Relaxed crystal structures

LuAlO3 (Pnma), relaxed in SCAN:
{"group": "Pbnm", "cell": {"a": 5.082, "b": 5.321, "c": 7.293}, "sites": [["Lu", "4c", 0.9841, 0.0634, 0.25], ["Al", "4b", 0.5, 0, 0], ["O", "4c", 0.0963, 0.4719, 0.25], ["O", "8d", 0.6992, 0.2992, 0.0499]]}

Lu2MgSiO6 (P21/c), relaxed in r2SCAN:
{"group": "P2_1/n", "cell": {"a": 5.104, "b": 5.374, "c": 7.336, "beta": 90.13}, "sites": [["Lu", "4e", 0.9827, 0.0656, 0.251], ["Mg", "2b", 0.5, 0, 0], ["Si", "2c", 0, 0.5, 0], ["O", "4e", 0.1018, 0.4662, 0.2324], ["O", "4e", 0.7151, 0.3178, 0.0489], ["O", "4e", 0.6784, 0.2833, 0.4437]]}

Lu5MgAl5SiO18 (P21), relaxed in r2SCAN:
{"group": "P2_1", "cell": {"a": 8.854, "b": 5.253, "c": 12.456, "beta": 89.16}, "sites": [["Mg", "2a", 0.9197, 0.0475, 0.0866], ["Lu", "2a", 0.242, 0.0618, 0.7558], ["Lu", "2a", 0.5799, 0.0596, 0.4213], ["Lu", "2a", 0.2548, 0.9388, 0.244], ["Lu", "2a", 0.5896, 0.9373, 0.9105], ["Lu", "2a", 0.9212, 0.9406, 0.5802], ["Si", "2a", 0.7574, 0.4937, 0.0009], ["Al", "2a", 0.0823, 0.5035, 0.6715], ["Al", "2a", 0.4181, 0.5, 0.3318], ["Al", "2a", 0.0776, 0.5008, 0.1605], ["Al", "2a", 0.4124, 0.498, 0.8363], ["Al", "2a", 0.7508, 0.4999, 0.4998], ["O", "2a", 0.9444, 0.4517, 0.0446], ["O", "2a", 0.2816, 0.4763, 0.7208], ["O", "2a", 0.6156, 0.4731, 0.3845], ["O", "2a", 0.22, 0.5242, 0.2764], ["O", "2a", 0.5573, 0.5237, 0.9518], ["O", "2a", 0.8848, 0.5263, 0.616], ["O", "2a", 0.6825, 0.3076, 0.1098], ["O", "2a", 0.0165, 0.3044, 0.7902], ["O", "2a", 0.3498, 0.298, 0.4486], ["O", "2a", 0.8114, 0.6959, 0.89], ["O", "2a", 0.1502, 0.7015, 0.5507], ["O", "2a", 0.4873, 0.7026, 0.2147], ["O", "2a", 0.7789, 0.2143, 0.918], ["O", "2a", 0.1171, 0.203, 0.5854], ["O", "2a", 0.4529, 0.202, 0.2468], ["O", "2a", 0.7255, 0.79, 0.0787], ["O", "2a", 0.0468, 0.8047, 0.7501], ["O", "2a", 0.3828, 0.7981, 0.4151]]}

Lu2BeSiO6 (P21/c), relaxed in r2SCAN:
{"group": "P2_1/n", "cell": {"a": 5.017, "b": 5.2, "c": 7.054, "beta": 90.02}, "sites": [["Lu", "4e", 0.9876, 0.0605, 0.2504], ["Be", "2b", 0.5, 0, 0], ["Si", "2c", 0, 0.5, 0], ["O", "4e", 0.08, 0.4826, 0.2473], ["O", "4e", 0.7145, 0.3038, 0.0416], ["O", "4e", 0.6972, 0.2862, 0.4576]]}

SrLu5Al5SiO18 (P21), relaxed in r2SCAN:
{"group": "P2_1", "cell": {"a": 8.951, "b": 5.294, "c": 12.598, "beta": 89.48}, "sites": [["Sr", "2a", 0.9154, 0.0319, 0.0836], ["Lu", "2a", 0.2402, 0.0549, 0.7569], ["Lu", "2a", 0.5809, 0.0585, 0.4206], ["Lu", "2a", 0.2521, 0.9421, 0.2461], ["Lu", "2a", 0.5875, 0.946, 0.9103], ["Lu", "2a", 0.9231, 0.9407, 0.5802], ["Si", "2a", 0.744, 0.503, 0.0042], ["Al", "2a", 0.0822, 0.4973, 0.6644], ["Al", "2a", 0.4181, 0.5, 0.3338], ["Al", "2a", 0.0776, 0.5003, 0.1713], ["Al", "2a", 0.4223, 0.4943, 0.8327], ["Al", "2a", 0.7487, 0.5006, 0.4997], ["O", "2a", 0.9196, 0.5026, 0.0667], ["O", "2a", 0.2809, 0.4694, 0.7226], ["O", "2a", 0.6179, 0.4698, 0.3816], ["O", "2a", 0.222, 0.5222, 0.279], ["O", "2a", 0.5611, 0.5231, 0.9482], ["O", "2a", 0.8823, 0.5287, 0.6132], ["O", "2a", 0.6683, 0.3054, 0.1098], ["O", "2a", 0.0097, 0.2853, 0.7699], ["O", "2a", 0.3549, 0.2963, 0.4495], ["O", "2a", 0.8111, 0.7173, 0.8939], ["O", "2a", 0.1519, 0.6987, 0.5494], ["O", "2a", 0.4768, 0.7063, 0.2188], ["O", "2a", 0.7863, 0.2328, 0.9181], ["O", "2a", 0.1193, 0.2044, 0.5799], ["O", "2a", 0.4495, 0.2023, 0.2479], ["O", "2a", 0.6937, 0.7784, 0.0804], ["O", "2a", 0.0445, 0.7976, 0.7429], ["O", "2a", 0.3842, 0.7974, 0.4175]]}

Lu5ScAl6O18 (Pmc21), relaxed in r2SCAN:
{"group": "Pmc2_1", "cell": {"a": 21.879, "b": 5.066, "c": 5.313}, "sites": [["Sc", "2a", 0, 0.7337, 0.0696], ["Lu", "4c", 0.1651, 0.7672, 0.9362], ["Lu", "4c", 0.3324, 0.7334, 0.063], ["Lu", "2b", 0.5, 0.7669, 0.9368], ["Al", "4c", 0.0808, 0.7528, 0.5003], ["Al", "4c", 0.2486, 0.7497, 0.4999], ["Al", "4c", 0.4162, 0.7499, 0.5], ["O", "2a", 0, 0.8684, 0.4566], ["O", "4c", 0.1644, 0.6518, 0.5295], ["O", "4c", 0.3324, 0.8464, 0.4714], ["O", "2b", 0.5, 0.6533, 0.5285], ["O", "4c", 0.0622, 0.4446, 0.3059], ["O", "4c", 0.0991, 0.0546, 0.6985], ["O", "4c", 0.2319, 0.051, 0.7007], ["O", "4c", 0.2654, 0.4492, 0.2989], ["O", "4c", 0.3993, 0.449, 0.2991], ["O", "4c", 0.4331, 0.051, 0.7008]]}

Lu5MgAl5SiO18 (P21), relaxed in r2SCAN:
{"group": "P2_1", "cell": {"a": 5.059, "b": 5.258, "c": 21.776, "beta": 89.98}, "sites": [["Mg", "2a", 0.7511, 0.053, 0], ["Lu", "2a", 0.7654, 0.9415, 0.1618], ["Lu", "2a", 0.7675, 0.9396, 0.8383], ["Lu", "2a", 0.7337, 0.0603, 0.3305], ["Lu", "2a", 0.7333, 0.0603, 0.6694], ["Lu", "2a", 0.7672, 0.9393, 0.5], ["Si", "2a", 0.7453, 0.5029, 0.0774], ["Al", "2a", 0.7419, 0.5009, 0.9229], ["Al", "2a", 0.752, 0.5001, 0.2465], ["Al", "2a", 0.7515, 0.4999, 0.7538], ["Al", "2a", 0.7498, 0.4998, 0.4154], ["Al", "2a", 0.7495, 0.4999, 0.5846], ["O", "2a", 0.8519, 0.4608, 0.0024], ["O", "2a", 0.6572, 0.5266, 0.1596], ["O", "2a", 0.6596, 0.5251, 0.8384], ["O", "2a", 0.8454, 0.4727, 0.331], ["O", "2a", 0.8447, 0.4728, 0.6691], ["O", "2a", 0.6535, 0.5275, 0.5], ["O", "2a", 0.4505, 0.3222, 0.0649], ["O", "2a", 0.4295, 0.3017, 0.9359], ["O", "2a", 0.0363, 0.7011, 0.0968], ["O", "2a", 0.056, 0.7188, 0.9025], ["O", "2a", 0.0487, 0.7021, 0.23], ["O", "2a", 0.0507, 0.7027, 0.7698], ["O", "2a", 0.4508, 0.2988, 0.2625], ["O", "2a", 0.4502, 0.2973, 0.7376], ["O", "2a", 0.4499, 0.298, 0.3982], ["O", "2a", 0.4497, 0.298, 0.6018], ["O", "2a", 0.0502, 0.7017, 0.4324], ["O", "2a", 0.05, 0.7016, 0.5676]]}

Lu5MgAl5SiO18 (P-1), relaxed in r2SCAN:
{"group": "P-1", "cell": {"a": 5.058, "b": 5.264, "c": 21.802, "alpha": 90.03, "beta": 90.04, "gamma": 90.18}, "sites": [["Lu", "2i", 0.9866, 0.0579, 0.0846], ["Lu", "2i", 0.5159, 0.5594, 0.0834], ["Mg", "2i", -0.003, 0.9468, 0.2575], ["Lu", "2i", 0.4836, 0.4346, 0.2511], ["Lu", "2i", 0.9829, 0.0607, 0.4152], ["Lu", "2i", 0.5169, 0.5616, 0.4156], ["Al", "1d", 0.5, 0, 0], ["Al", "1c", 0, 0.5, 0], ["Si", "2i", 0.0002, 0.5029, 0.1684], ["Al", "2i", 0.496, -0.0067, 0.1691], ["Al", "2i", 0.0022, 0.5018, 0.3314], ["Al", "2i", 0.4951, -0.0045, 0.3307], ["Al", "1f", 0.5, 0, 0.5], ["Al", "1g", 0, 0.5, 0.5], ["O", "2i", 0.0909, 0.472, 0.0865], ["O", "2i", 0.4118, 0.9773, 0.0845], ["O", "2i", 0.9086, 0.5447, 0.2446], ["O", "2i", 0.6053, 0.0248, 0.2479], ["O", "2i", 0.095, 0.471, 0.4157], ["O", "2i", 0.4039, 0.9735, 0.4155], ["O", "2i", 0.7017, 0.2988, 0.0152], ["O", "2i", 0.801, 0.7972, 0.0151], ["O", "2i", 0.7139, 0.3015, 0.1501], ["O", "2i", 0.8015, 0.7769, 0.1467], ["O", "2i", 0.2956, 0.6843, 0.1789], ["O", "2i", 0.1862, 0.2058, 0.1836], ["O", "2i", 0.3019, 0.6971, 0.3158], ["O", "2i", 0.1927, 0.1968, 0.3135], ["O", "2i", 0.6962, 0.3016, 0.3464], ["O", "2i", 0.7996, 0.7967, 0.3483], ["O", "2i", 0.6998, 0.298, 0.483], ["O", "2i", 0.8002, 0.7982, 0.4829]]}
